Relaxed structures from a DFT study of O in place of N at the 180° domain wall on (10-10) in wurtzite GaN

They can include metastable forms and reference structures, such as a clean host or a free molecule. Learned potentials proposed many of the starting structures, and made any amorphous part.

The defect with the wall at one place (Ga108N107O, charge +1), relaxed in r2SCAN+rVV10:
216
Lattice="10.3488 0 0 0 9.5308 0 0.0003 1.5883 24.8542" pbc="T T T"
N 2.859 2.296 0.972
Ga 4.838 2.295 0.98
N 8.034 2.296 0.973
Ga 10.013 2.296 0.981
N 2.859 5.472 0.972
Ga 4.838 5.472 0.98
N 8.034 5.472 0.973
Ga 10.013 5.472 0.98
N 2.859 8.649 0.973
Ga 4.838 8.649 0.981
N 8.034 8.649 0.973
Ga 10.013 8.649 0.981
N 0.293 0.707 1.867
Ga 2.233 0.707 1.85
N 5.467 0.707 1.867
Ga 7.408 0.707 1.851
N 0.292 3.884 1.868
Ga 2.233 3.884 1.851
N 5.467 3.884 1.867
Ga 7.408 3.884 1.851
N 0.293 7.061 1.868
Ga 2.233 7.061 1.851
N 5.467 7.061 1.867
Ga 7.408 7.061 1.851
N 2.872 0.707 3.697
Ga 4.818 0.707 3.701
N 8.046 0.707 3.698
Ga 9.992 0.707 3.701
N 2.872 3.884 3.697
Ga 4.818 3.884 3.701
N 8.046 3.884 3.698
Ga 9.992 3.884 3.702
N 2.872 7.06 3.697
Ga 4.818 7.061 3.701
N 8.046 7.06 3.698
Ga 9.992 7.06 3.702
N 0.287 2.296 4.615
Ga 2.237 2.296 4.606
N 5.461 2.296 4.615
Ga 7.41 2.296 4.606
N 0.287 5.472 4.618
Ga 2.237 5.472 4.607
N 5.461 5.472 4.615
Ga 7.411 5.472 4.608
N 0.286 8.649 4.615
Ga 2.237 8.649 4.606
N 5.461 8.649 4.615
Ga 7.41 8.649 4.606
N 2.874 2.296 6.449
Ga 4.823 2.296 6.443
Ga 9.996 2.296 6.443
Ga 4.824 5.472 6.444
Ga 9.997 5.472 6.446
N 2.874 8.649 6.449
Ga 4.823 8.649 6.443
Ga 9.996 8.649 6.443
N 8.048 2.296 6.45
N 2.874 5.472 6.451
N 8.049 5.472 6.453
N 8.048 8.649 6.45
N 0.287 0.707 7.367
Ga 2.237 0.707 7.353
N 5.46 0.707 7.366
Ga 7.408 0.707 7.354
N 0.287 3.882 7.371
Ga 2.237 3.884 7.356
N 5.461 3.884 7.367
Ga 7.409 3.884 7.358
N 0.287 7.063 7.371
Ga 2.237 7.061 7.356
N 5.461 7.061 7.367
Ga 7.409 7.061 7.358
N 2.874 0.707 9.2
Ga 4.825 0.707 9.193
N 8.045 0.707 9.201
Ga 9.99 0.707 9.186
N 2.873 3.883 9.203
Ga 4.825 3.886 9.194
N 8.05 3.882 9.206
Ga 9.997 3.888 9.193
N 2.873 7.062 9.203
Ga 4.825 7.059 9.194
N 8.05 7.063 9.206
Ga 9.997 7.057 9.193
N 0.288 2.285 10.125
Ga 2.236 2.294 10.096
N 5.457 2.296 10.119
Ga 7.401 2.294 10.1
N 0.285 5.472 10.124
Ga 2.232 5.472 10.104
N 5.46 5.472 10.118
Ga 7.404 5.472 10.106
N 5.457 8.649 10.119
N 0.288 8.66 10.125
Ga 2.236 8.651 10.096
Ga 7.401 8.651 10.1
N 2.867 2.295 11.95
Ga 9.977 2.351 11.921
N 2.882 5.472 11.947
Ga 9.977 8.594 11.922
N 2.867 8.65 11.95
Ga 4.827 2.303 11.953
N 8.062 2.285 11.955
Ga 4.826 5.472 11.955
N 8.058 5.472 11.95
Ga 9.995 5.472 11.958
Ga 4.827 8.642 11.953
N 8.062 8.659 11.955
N 0.279 3.875 12.847
Ga 2.262 3.891 12.84
N 5.447 3.883 12.841
Ga 7.425 3.887 12.839
N 0.279 7.069 12.847
Ga 2.262 7.053 12.84
N 5.447 7.062 12.84
Ga 7.425 7.058 12.839
O 0.273 10.238 12.835
N 5.429 10.238 12.844
Ga 7.408 10.238 12.838
Ga 2.362 10.238 12.852
Ga 0.341 3.891 14.793
N 2.316 3.886 14.775
Ga 5.511 3.885 14.788
N 7.491 3.884 14.775
Ga 0.341 7.054 14.793
N 2.316 7.059 14.775
Ga 5.511 7.06 14.788
N 7.49 7.061 14.775
N 2.299 10.238 14.758
Ga 5.514 10.238 14.793
N 7.492 10.238 14.772
Ga 0.364 10.238 14.858
Ga 2.946 2.308 15.666
N 4.879 2.293 15.667
Ga 8.107 2.297 15.661
N 10.055 2.294 15.655
Ga 2.947 5.472 15.666
N 4.884 5.472 15.669
Ga 8.112 5.472 15.663
N 10.055 5.472 15.669
Ga 2.946 8.637 15.666
Ga 8.107 8.648 15.661
N 4.879 8.652 15.667
N 10.055 8.65 15.655
Ga 0.356 2.298 17.521
N 2.301 2.292 17.492
Ga 5.532 2.295 17.516
N 7.479 2.295 17.496
Ga 0.359 5.472 17.516
N 2.303 5.472 17.498
Ga 5.532 5.472 17.515
N 7.478 5.472 17.498
Ga 0.356 8.647 17.521
Ga 5.532 8.649 17.516
N 7.479 8.649 17.496
N 2.301 8.652 17.492
Ga 2.941 3.884 18.419
N 4.889 3.883 18.415
Ga 8.111 3.884 18.42
N 10.062 3.884 18.412
Ga 2.94 7.061 18.419
N 4.889 7.061 18.415
Ga 8.111 7.06 18.42
N 10.062 7.061 18.412
Ga 2.941 10.238 18.421
N 4.889 10.238 18.415
Ga 8.111 10.238 18.42
N 10.063 10.238 18.411
N 2.301 3.883 20.247
N 7.476 3.883 20.249
N 2.301 7.062 20.247
N 7.476 7.061 20.249
N 2.301 10.238 20.248
N 7.477 10.238 20.249
Ga 0.352 3.883 20.26
Ga 5.527 3.884 20.26
Ga 0.352 7.061 20.26
Ga 5.526 7.061 20.26
Ga 0.352 10.238 20.261
Ga 5.527 10.238 20.261
Ga 2.945 2.295 21.164
N 4.89 2.295 21.167
Ga 8.118 2.295 21.164
N 10.064 2.295 21.166
Ga 2.945 5.472 21.163
N 4.89 5.472 21.166
Ga 8.118 5.472 21.164
N 10.064 5.472 21.165
Ga 2.945 8.649 21.164
N 4.89 8.649 21.167
Ga 8.118 8.649 21.164
N 10.064 8.649 21.166
Ga 0.354 2.295 23.015
N 2.295 2.295 22.996
Ga 5.529 2.295 23.015
N 7.469 2.295 22.997
Ga 0.354 5.472 23.015
N 2.295 5.472 22.995
Ga 5.529 5.472 23.015
N 7.469 5.472 22.997
Ga 0.354 8.649 23.015
N 2.295 8.649 22.996
Ga 5.529 8.649 23.015
N 7.469 8.649 22.997
Ga 2.923 3.884 23.885
N 4.902 3.884 23.891
Ga 8.097 3.884 23.885
N 10.077 3.884 23.891
Ga 2.923 7.061 23.885
N 4.902 7.061 23.891
Ga 8.097 7.061 23.885
N 10.077 7.061 23.891
Ga 2.923 10.237 23.885
N 4.902 10.238 23.892
Ga 8.097 10.237 23.886
N 10.077 10.237 23.891

The defect with the wall at one place (Ga108N107O, charge +1), relaxed in r2SCAN+rVV10:
216
Lattice="10.3488 0 0 0 9.5308 0 0.0003 1.5883 24.8542" pbc="T T T"
N 2.86 2.296 0.972
Ga 4.839 2.296 0.981
N 8.035 2.296 0.972
Ga 10.014 2.296 0.981
N 2.86 5.473 0.972
Ga 4.84 5.473 0.981
N 8.035 5.472 0.972
Ga 10.014 5.473 0.981
N 2.86 8.649 0.972
Ga 4.839 8.649 0.981
N 8.035 8.649 0.973
Ga 10.014 8.649 0.981
Ga 2.234 0.707 1.85
Ga 2.234 3.884 1.85
Ga 2.234 7.061 1.85
N 0.293 0.707 1.868
N 5.468 0.707 1.868
Ga 7.408 0.707 1.85
N 0.293 3.884 1.868
N 5.468 3.884 1.868
Ga 7.408 3.884 1.85
N 0.293 7.061 1.868
N 5.468 7.061 1.868
Ga 7.408 7.061 1.85
N 2.87 0.707 3.697
Ga 4.816 0.707 3.701
N 8.045 0.707 3.697
Ga 9.99 0.707 3.701
N 2.871 3.884 3.697
Ga 4.816 3.884 3.701
N 8.045 3.884 3.698
Ga 9.99 3.884 3.701
N 2.871 7.061 3.697
Ga 4.816 7.061 3.701
N 8.045 7.061 3.698
Ga 9.99 7.061 3.701
N 0.284 2.296 4.616
Ga 2.235 2.296 4.605
N 5.459 2.296 4.615
Ga 7.408 2.296 4.606
N 0.284 5.473 4.618
Ga 2.235 5.473 4.606
N 5.459 5.473 4.616
Ga 7.409 5.473 4.607
N 0.284 8.65 4.616
Ga 2.235 8.649 4.605
N 5.459 8.65 4.615
Ga 7.408 8.649 4.606
N 2.87 2.296 6.449
Ga 4.819 2.296 6.443
Ga 9.992 2.296 6.442
Ga 4.819 5.473 6.444
Ga 9.993 5.473 6.445
N 2.87 8.649 6.449
Ga 4.819 8.649 6.443
Ga 9.992 8.65 6.442
N 8.044 2.296 6.45
N 2.87 5.473 6.45
N 8.045 5.473 6.452
N 8.044 8.649 6.45
N 0.282 0.707 7.368
Ga 2.232 0.707 7.354
N 5.456 0.707 7.367
Ga 7.403 0.707 7.354
N 0.283 3.882 7.37
Ga 2.233 3.884 7.356
N 5.457 3.884 7.367
Ga 7.405 3.884 7.358
N 0.283 7.063 7.37
Ga 2.233 7.061 7.356
N 5.457 7.061 7.367
Ga 7.405 7.061 7.358
N 2.867 0.707 9.199
Ga 4.818 0.707 9.191
N 8.039 0.707 9.201
Ga 9.983 0.707 9.185
N 2.867 3.884 9.202
Ga 4.818 3.886 9.193
N 8.043 3.883 9.205
Ga 9.99 3.888 9.19
N 2.867 7.061 9.202
Ga 4.818 7.059 9.193
N 8.043 7.063 9.205
Ga 9.99 7.057 9.19
N 0.282 2.285 10.126
Ga 2.233 2.295 10.101
N 5.451 2.296 10.12
Ga 7.397 2.295 10.105
N 0.279 5.473 10.123
Ga 2.23 5.473 10.11
N 5.454 5.473 10.118
Ga 7.401 5.473 10.111
Ga 2.233 8.65 10.101
N 5.451 8.65 10.12
N 0.282 8.66 10.126
Ga 7.397 8.651 10.105
Ga 4.82 2.3 11.948
Ga 9.968 2.359 11.916
Ga 4.819 5.473 11.948
Ga 4.82 8.645 11.948
Ga 9.968 8.586 11.916
N 2.85 2.295 11.951
N 8.047 2.288 11.956
N 2.865 5.473 11.951
N 8.043 5.473 11.953
Ga 9.99 5.473 11.951
N 2.85 8.65 11.951
N 8.047 8.657 11.956
N 0.282 3.876 12.876
Ga 2.232 3.891 12.867
N 5.451 3.883 12.868
Ga 7.394 3.889 12.866
N 0.282 7.069 12.876
Ga 2.232 7.054 12.867
N 5.451 7.062 12.868
Ga 7.394 7.057 12.866
O 0.281 10.238 12.866
Ga 2.308 10.238 12.862
N 5.444 10.238 12.869
Ga 7.387 10.238 12.861
N 2.879 3.885 14.696
Ga 4.821 3.886 14.717
N 8.049 3.884 14.697
Ga 9.985 3.891 14.723
N 2.879 7.06 14.696
Ga 4.821 7.059 14.717
N 8.049 7.061 14.697
Ga 9.985 7.054 14.723
N 2.863 10.238 14.695
Ga 4.821 10.238 14.721
N 8.055 10.238 14.689
Ga 9.965 10.238 14.804
N 0.28 2.297 15.578
Ga 2.262 2.304 15.594
N 5.441 2.294 15.593
Ga 7.416 2.302 15.59
N 0.275 5.472 15.591
Ga 2.256 5.472 15.593
N 5.446 5.473 15.593
Ga 7.423 5.473 15.593
N 0.28 8.648 15.579
Ga 2.262 8.641 15.594
Ga 7.417 8.643 15.591
N 5.441 8.651 15.593
Ga 0.347 2.297 17.549
N 2.321 2.296 17.523
Ga 5.514 2.295 17.546
N 7.495 2.294 17.522
Ga 0.342 5.472 17.544
N 2.32 5.472 17.526
Ga 5.515 5.472 17.544
N 7.495 5.472 17.526
Ga 0.347 8.647 17.549
N 2.321 8.649 17.523
Ga 5.514 8.649 17.546
N 7.495 8.65 17.522
Ga 2.949 3.885 18.413
N 4.888 3.883 18.421
Ga 8.12 3.884 18.411
N 10.062 3.883 18.417
Ga 2.949 7.059 18.413
N 4.888 7.061 18.421
Ga 8.12 7.061 18.411
N 10.062 7.061 18.417
Ga 2.948 10.238 18.413
N 4.887 10.238 18.422
Ga 8.119 10.238 18.412
N 10.062 10.237 18.414
N 2.308 3.883 20.248
N 7.484 3.883 20.248
N 2.308 7.061 20.248
N 7.484 7.061 20.248
N 2.308 10.238 20.248
N 7.484 10.238 20.248
Ga 0.362 3.884 20.267
Ga 5.537 3.884 20.268
Ga 0.362 7.061 20.267
Ga 5.537 7.061 20.268
Ga 0.362 10.238 20.267
Ga 5.537 10.238 20.269
Ga 2.949 2.295 21.163
N 4.896 2.295 21.168
Ga 8.123 2.295 21.162
N 10.07 2.295 21.166
Ga 2.949 5.472 21.162
N 4.896 5.472 21.168
Ga 8.123 5.472 21.161
N 10.07 5.472 21.166
Ga 2.949 8.649 21.163
N 4.896 8.649 21.168
Ga 8.123 8.649 21.162
N 10.07 8.649 21.166
Ga 0.359 2.295 23.017
N 2.299 2.295 22.996
Ga 5.533 2.295 23.018
N 7.474 2.295 22.996
Ga 0.359 5.472 23.016
N 2.299 5.472 22.996
Ga 5.533 5.472 23.017
N 7.474 5.472 22.996
Ga 0.359 8.649 23.017
N 2.299 8.649 22.996
Ga 5.533 8.649 23.018
N 7.474 8.649 22.996
Ga 2.926 3.884 23.884
N 4.906 3.884 23.892
Ga 8.101 3.884 23.884
N 10.08 3.884 23.891
Ga 2.926 7.061 23.884
N 4.906 7.061 23.892
Ga 8.101 7.061 23.884
N 10.08 7.061 23.891
Ga 2.927 10.238 23.885
N 4.906 10.238 23.893
Ga 8.101 10.237 23.885
N 10.08 10.237 23.892
